Relaxed crystal structures

Ru3Bi5 (R-3m), relaxed in r2SCAN+rVV10:
{"group": "R-3m", "cell": {"a": 5.706, "c": 23.559}, "sites": [["Ru", "9d", 0.5, 0, 0.5], ["Bi", "3b", 0, 0, 0.5], ["Bi", "6c", 0, 0, 0.0728], ["Bi", "6c", 0, 0, 0.263]]}

Ru3Bi5 (P-3), relaxed in r2SCAN+rVV10:
{"group": "P-3", "cell": {"a": 4.619, "c": 119.39}, "sites": [["Ru", "6g", 0.3333, -0.0002, 0.0089], ["Ru", "6g", 0.6667, 0, 0.0268], ["Ru", "6g", 0.3333, 0.0005, 0.045], ["Ru", "6g", 0.6663, -0.0004, 0.0628], ["Ru", "6g", 0.333, -0.0004, 0.0802], ["Bi", "2d", "1/3", "2/3", 0.0993], ["Bi", "2d", "2/3", "1/3", 0.1179], ["Bi", "2c", 0, 0, 0.1313], ["Bi", "2d", "1/3", "2/3", 0.1505], ["Bi", "2d", "2/3", "1/3", 0.1638], ["Bi", "2c", 0, 0, 0.1831], ["Bi", "2d", "1/3", "2/3", 0.1963], ["Bi", "2d", "2/3", "1/3", 0.2157], ["Bi", "2c", 0, 0, 0.229], ["Bi", "2d", "1/3", "2/3", 0.2484], ["Bi", "2d", "2/3", "1/3", 0.2616], ["Bi", "2c", 0, 0, 0.2811], ["Bi", "2d", "1/3", "2/3", 0.2943], ["Bi", "2d", "2/3", "1/3", 0.3137], ["Bi", "2c", 0, 0, 0.3269], ["Bi", "2d", "1/3", "2/3", 0.3464], ["Bi", "2d", "2/3", "1/3", 0.3596], ["Bi", "2c", 0, 0, 0.3791], ["Bi", "2d", "1/3", "2/3", 0.3923], ["Bi", "2d", "2/3", "1/3", 0.4117], ["Bi", "2c", 0, 0, 0.4249], ["Bi", "2d", "1/3", "2/3", 0.4444], ["Bi", "2d", "2/3", "1/3", 0.4576], ["Bi", "2c", 0, 0, 0.4771], ["Bi", "2d", "1/3", "2/3", 0.4903]]}

Ru3Bi5 (P21/m), relaxed in r2SCAN+rVV10:
{"group": "P2_1/m", "cell": {"a": 4.736, "b": 4.366, "c": 101.547, "beta": 91.82}, "sites": [["Ru", "2e", 0.1653, 0.25, 0], ["Ru", "2e", 0.6741, 0.25, 0.0131], ["Ru", "2e", 0.1838, 0.25, 0.0262], ["Ru", "2e", 0.6928, 0.25, 0.0394], ["Ru", "2e", 0.202, 0.25, 0.0526], ["Ru", "2e", 0.7124, 0.25, 0.0658], ["Ru", "2e", 0.2179, 0.25, 0.0783], ["Ru", "2e", 0.7476, 0.25, 0.092], ["Ru", "2e", 0.657, 0.25, 0.9869], ["Ru", "2e", 0.1472, 0.25, 0.9738], ["Ru", "2e", 0.6405, 0.25, 0.9606], ["Ru", "2e", 0.1293, 0.25, 0.9473], ["Ru", "2e", 0.6211, 0.25, 0.9346], ["Ru", "2e", 0.1131, 0.25, 0.9214], ["Ru", "2e", 0.6114, 0.25, 0.9088], ["Bi", "2e", 0.2815, 0.25, 0.108], ["Bi", "2e", 0.0111, 0.25, 0.1434], ["Bi", "2e", 0.0135, 0.25, 0.1732], ["Bi", "2e", 0.1431, 0.25, 0.2076], ["Bi", "2e", 0.1564, 0.25, 0.2377], ["Bi", "2e", 0.2846, 0.25, 0.2725], ["Bi", "2e", 0.2996, 0.25, 0.3025], ["Bi", "2e", 0.426, 0.25, 0.3378], ["Bi", "2e", 0.4429, 0.25, 0.3678], ["Bi", "2e", 0.567, 0.25, 0.4032], ["Bi", "2e", 0.5837, 0.25, 0.4332], ["Bi", "2e", 0.7069, 0.25, 0.4687], ["Bi", "2e", 0.7234, 0.25, 0.4986], ["Bi", "2e", 0.8464, 0.25, 0.5341], ["Bi", "2e", 0.8629, 0.25, 0.5641], ["Bi", "2e", 0.9865, 0.25, 0.5995], ["Bi", "2e", 1.0033, 0.25, 0.6295], ["Bi", "2e", 1.1283, 0.25, 0.6649], ["Bi", "2e", 1.1456, 0.25, 0.6949], ["Bi", "2e", 0.2713, 0.25, 0.7303], ["Bi", "2e", 0.2886, 0.25, 0.7605], ["Bi", "2e", 0.4166, 0.25, 0.7957], ["Bi", "2e", 0.4335, 0.25, 0.8266], ["Bi", "2e", 0.5438, 0.25, 0.8602], ["Bi", "2e", 0.1917, 0.25, 0.8899]]}

Ru3Bi5 (P21/m), relaxed in r2SCAN+rVV10:
{"group": "P2_1/m", "cell": {"a": 8.339, "b": 4.402, "c": 12.412, "beta": 96.04}, "sites": [["Ru", "2e", 0.065, 0.25, 0.1212], ["Ru", "2e", 0.8161, 0.25, 0.9705], ["Ru", "2e", 0.1154, 0.25, 0.9124], ["Bi", "2e", 0.3802, 0.25, 0.0735], ["Bi", "2e", 0.7623, 0.25, 0.1936], ["Bi", "2e", 0.8534, 0.25, 0.7485], ["Bi", "2e", 0.4164, 0.25, 0.4286], ["Bi", "2e", 0.1079, 0.25, 0.5575]]}

Ru3Bi5 (P-1), relaxed in r2SCAN+rVV10:
{"group": "P-1", "cell": {"a": 5.037, "b": 4.63, "c": 107.509, "alpha": 89.65, "beta": 88.83, "gamma": 62.26}, "sites": [["Ru", "2i", 0.2716, 0.7808, 0.003], ["Ru", "2i", 0.3571, 0.2364, 0.015], ["Ru", "2i", 0.4426, 0.692, 0.027], ["Ru", "2i", 0.5297, 0.1475, 0.039], ["Ru", "2i", 0.6148, 0.6032, 0.0511], ["Ru", "2i", 0.6978, 0.0569, 0.0631], ["Ru", "2i", 0.7834, 0.5115, 0.0747], ["Ru", "2i", 0.8624, 0.9795, 0.0867], ["Ru", "2i", 0.186, 0.3254, 0.991], ["Ru", "2i", 0.0999, 0.8701, 0.979], ["Ru", "2i", 0.0139, 0.4149, 0.967], ["Ru", "2i", 0.9275, 0.9602, 0.955], ["Ru", "2i", 0.8412, 0.5032, 0.943], ["Ru", "2i", 0.7629, 0.0402, 0.9313], ["Ru", "2i", 0.6799, 0.5916, 0.9194], ["Bi", "2i", 0.4033, 0.8663, 0.0957], ["Bi", "2i", 0.0159, 0.5522, 0.1095], ["Bi", "2i", 0.5908, 0.2663, 0.1258], ["Bi", "2i", 0.3208, 0.903, 0.1418], ["Bi", "2i", 0.8603, 0.6201, 0.1588], ["Bi", "2i", 0.6055, 0.2496, 0.1749], ["Bi", "2i", 0.1385, 0.9734, 0.1921], ["Bi", "2i", 0.8842, 0.6021, 0.2081], ["Bi", "2i", 0.4152, 0.3288, 0.2254], ["Bi", "2i", 0.1612, 0.957, 0.2414], ["Bi", "2i", 0.6917, 0.6851, 0.2587], ["Bi", "2i", 0.4378, 0.313, 0.2747], ["Bi", "2i", 0.9681, 0.0419, 0.292], ["Bi", "2i", 0.7141, 0.6696, 0.308], ["Bi", "2i", 0.2443, 0.3989, 0.3254], ["Bi", "2i", 0.9904, 0.0266, 0.3413], ["Bi", "2i", 0.5206, 0.7562, 0.3587], ["Bi", "2i", 0.2668, 0.3838, 0.3747], ["Bi", "2i", 0.797, 0.1137, 0.392], ["Bi", "2i", 0.5432, 0.7412, 0.408], ["Bi", "2i", 0.0734, 0.4713, 0.4254], ["Bi", "2i", 0.8198, 0.0987, 0.4413], ["Bi", "2i", 0.3501, 0.8288, 0.4587], ["Bi", "2i", 0.0965, 0.4562, 0.4747], ["Bi", "2i", 0.6268, 0.1863, 0.492]]}

Ru3Bi5 (P-1), relaxed in r2SCAN+rVV10:
{"group": "P-1", "cell": {"a": 5.017, "b": 4.595, "c": 97.083, "alpha": 89.7, "beta": 88.13, "gamma": 89.81}, "sites": [["Ru", "2i", 0.7501, 0.0826, 0], ["Ru", "2i", 1.0996, 0.4161, 0.0118], ["Ru", "2i", -0.0524, -0.084, 0.0236], ["Ru", "2i", 0.2979, 0.5779, 0.0354], ["Ru", "2i", 0.142, 0.0774, 0.0475], ["Ru", "2i", 0.495, 0.4114, 0.0591], ["Ru", "2i", 0.8416, 0.0797, 0.0707], ["Ru", "2i", 0.6988, 0.5768, 0.0817], ["Ru", "2i", 0.401, 0.4187, 0.9882], ["Ru", "2i", 0.5523, -0.0796, 0.9764], ["Ru", "2i", 0.2016, 0.5868, 0.9646], ["Ru", "2i", 0.3582, 0.0877, 0.9528], ["Ru", "2i", 0.0026, 0.4229, 0.9411], ["Ru", "2i", 0.6556, 0.0923, 0.929], ["Ru", "2i", 0.7959, 0.5977, 0.9177], ["Bi", "2i", 1.0318, -0.0935, 0.0976], ["Bi", "2i", 0.5127, 0.388, 0.1061], ["Bi", "2i", 0.371, 0.7867, 0.1332], ["Bi", "2i", 0.4839, 0.7775, 0.167], ["Bi", "2i", 0.4217, 0.7777, 0.1995], ["Bi", "2i", 0.5454, 0.7742, 0.234], ["Bi", "2i", 0.4828, 0.7693, 0.2661], ["Bi", "2i", 0.6083, 0.7675, 0.3007], ["Bi", "2i", 0.5455, 0.7629, 0.3328], ["Bi", "2i", 0.6713, 0.7616, 0.3674], ["Bi", "2i", 0.6085, 0.7572, 0.3994], ["Bi", "2i", 0.7344, 0.7561, 0.434], ["Bi", "2i", 0.6714, 0.7518, 0.466], ["Bi", "2i", 0.7971, 0.7509, 0.5006], ["Bi", "2i", 0.7342, 0.7465, 0.5327], ["Bi", "2i", 0.8599, 0.7456, 0.5673], ["Bi", "2i", 0.7972, 0.7412, 0.5993], ["Bi", "2i", 0.9232, 0.7401, 0.6339], ["Bi", "2i", 0.8602, 0.7355, 0.6659], ["Bi", "2i", -0.0139, 0.734, 0.7004], ["Bi", "2i", -0.0777, 0.7292, 0.7325], ["Bi", "2i", 0.0482, 0.7272, 0.7669], ["Bi", "2i", -0.0178, 0.7209, 0.7988], ["Bi", "2i", 0.1082, 0.7241, 0.8334], ["Bi", "2i", 0.0391, 0.7073, 0.8648]]}

RuBi3 (Pnma), relaxed in r2SCAN+rVV10:
{"group": "Pnma", "cell": {"a": 8.796, "b": 4.349, "c": 11.425}, "sites": [["Ru", "4c", 0.1063, 0.25, 0.5157], ["Bi", "4c", 0.3158, 0.25, 0.8815], ["Bi", "4c", 0.4096, 0.25, 0.5802], ["Bi", "4c", 0.3963, 0.25, 0.1688]]}

Ru3Bi5 (P-1), relaxed in r2SCAN+rVV10:
{"group": "P-1", "cell": {"a": 4.62, "b": 4.62, "c": 119.293, "alpha": 90.37, "beta": 89.26, "gamma": 120}, "sites": [["Ru", "2i", 0.3301, -0.0003, 0.0089], ["Ru", "2i", 0.9971, 0.3336, 0.0089], ["Ru", "2i", 0.664, 0.6667, 0.0089], ["Ru", "2i", 0.6576, -0.0002, 0.0268], ["Ru", "2i", 0.9911, 0.6669, 0.0268], ["Ru", "2i", 0.3246, 0.3333, 0.0269], ["Ru", "2i", 0.3181, -0.0003, 0.0449], ["Ru", "2i", 0.9851, 0.3339, 0.0449], ["Ru", "2i", 0.6523, 0.6669, 0.0449], ["Ru", "2i", 0.646, 0.0003, 0.0627], ["Ru", "2i", 0.9791, 0.6668, 0.063], ["Ru", "2i", 0.3125, 0.3335, 0.0628], ["Ru", "2i", 0.3107, 0.004, 0.0803], ["Ru", "2i", 0.9732, 0.3296, 0.0803], ["Ru", "2i", 0.6363, 0.6671, 0.0803], ["Bi", "2i", 0.9669, 0.6666, 0.0993], ["Bi", "2i", 0.2938, 0.3333, 0.118], ["Bi", "2i", 0.6227, 0.0001, 0.1314], ["Bi", "2i", 0.9495, 0.6665, 0.1507], ["Bi", "2i", 0.2785, 0.3333, 0.1639], ["Bi", "2i", 0.6052, -0.0003, 0.1833], ["Bi", "2i", 0.9342, 0.6665, 0.1965], ["Bi", "2i", 0.261, 0.333, 0.2159], ["Bi", "2i", 0.59, -0.0002, 0.2291], ["Bi", "2i", 0.9168, 0.6664, 0.2486], ["Bi", "2i", 0.2458, 0.3331, 0.2618], ["Bi", "2i", 0.5726, -0.0003, 0.2812], ["Bi", "2i", 0.9016, 0.6665, 0.2944], ["Bi", "2i", 0.2284, 0.3331, 0.3139], ["Bi", "2i", 0.5574, -0.0002, 0.3271], ["Bi", "2i", 0.8842, 0.6665, 0.3465], ["Bi", "2i", 0.2132, 0.3332, 0.3597], ["Bi", "2i", 0.54, -0.0002, 0.3792], ["Bi", "2i", 0.869, 0.6666, 0.3923], ["Bi", "2i", 0.1959, 0.3332, 0.4118], ["Bi", "2i", 0.5249, -0.0001, 0.425], ["Bi", "2i", 0.8517, 0.6666, 0.4444], ["Bi", "2i", 0.1807, 0.3333, 0.4576], ["Bi", "2i", 0.5076, 0, 0.4771], ["Bi", "2i", 0.8366, 0.6667, 0.4903]]}
